Relaxed surfaces of InAlSe2 (I4/mcm)

Miller indices refer to the conventional cell with roughly a = 8.0 Å, c = 6.2 Å. A slab's termination, or an adsorbate's site, needn't be the most stable one. Unless it was free, the lattice is the bulk crystal's, which may come from another functional.

A (110) slab (6 Al, 6 In and 12 Se atoms), relaxed in r2SCAN+rVV10 with the first 12 atoms held:
24
Lattice="6.2184 0 0 3.1092 5.7102 0 0 0 31.4705" pbc="T T F"
Se 6.218 2.855 11.862
In 1.555 0 12.88
In 4.664 0 12.88
Se 3.109 2.855 13.899
Se 6.218 1.019 15.735
Al 1.555 2.855 15.735
Al 4.664 2.855 15.735
Se 6.218 4.692 15.735
Se 3.109 2.855 17.572
In 1.555 0 18.59
In 4.664 0 18.59
Se 6.218 2.855 19.609
In 4.664 0 7.596
Se 6.218 2.855 8.172
Se 3.151 1.028 10.02
Al 1.532 2.811 10.001
Al 4.686 2.899 10.001
Se 3.067 4.682 10.02
Se 3.151 1.028 21.45
Al 1.532 2.811 21.469
Al 4.686 2.899 21.469
Se 3.067 4.682 21.45
Se 6.218 2.855 23.298
In 4.664 0 23.875

A (110) slab (6 Al, 6 In and 12 Se atoms), relaxed in r2SCAN+rVV10 with the first 11 atoms held:
24
Lattice="6.2184 0 0 3.1092 5.7102 0 0 0 30.4519" pbc="T T F"
Se 6.218 2.855 11.862
In 1.555 0 12.88
In 4.664 0 12.88
Se 3.109 2.855 13.899
Se 6.218 1.019 15.735
Al 1.555 2.855 15.735
Al 4.664 2.855 15.735
Se 6.218 4.692 15.735
Se 3.109 2.855 17.572
In 1.555 0 18.59
In 4.664 0 18.59
In 1.555 0 7.32
In 4.664 0 7.32
Se 6.218 2.855 8.139
Se 3.109 1.021 9.947
Se 3.109 4.689 9.947
Al 4.682 2.855 10.029
Al 7.755 2.855 10.029
Se 6.218 2.855 19.235
Se 3.109 1.015 21.104
Se 3.109 4.695 21.104
Al 4.684 2.855 21.161
Al 7.753 2.855 21.161
Se 6.218 2.855 22.923

A (100) slab (6 Al, 6 In and 12 Se atoms), relaxed in r2SCAN+rVV10 with the first 8 atoms held:
24
Lattice="6.2184 0 0 0 8.0754 0 0 0 25.0126" pbc="T T F"
Se 0 1.299 11.208
Se 3.109 6.777 11.208
Al 1.555 0 12.506
Al 4.664 0 12.506
In 1.555 4.038 12.506
In 4.664 4.038 12.506
Se 3.109 1.299 13.805
Se 0 6.777 13.805
Se 0 2.718 7.244
Se 3.109 5.357 7.244
Al 1.555 4.038 8.47
Al 4.664 4.038 8.47
In 1.555 0 8.626
In 4.664 0 8.626
Se 3.109 2.726 9.815
Se 0 5.349 9.815
Se 0 2.726 15.198
Se 3.109 5.349 15.198
In 1.555 0 16.386
In 4.664 0 16.386
Al 1.555 4.038 16.543
Al 4.664 4.038 16.543
Se 3.109 2.718 17.769
Se 0 5.357 17.769
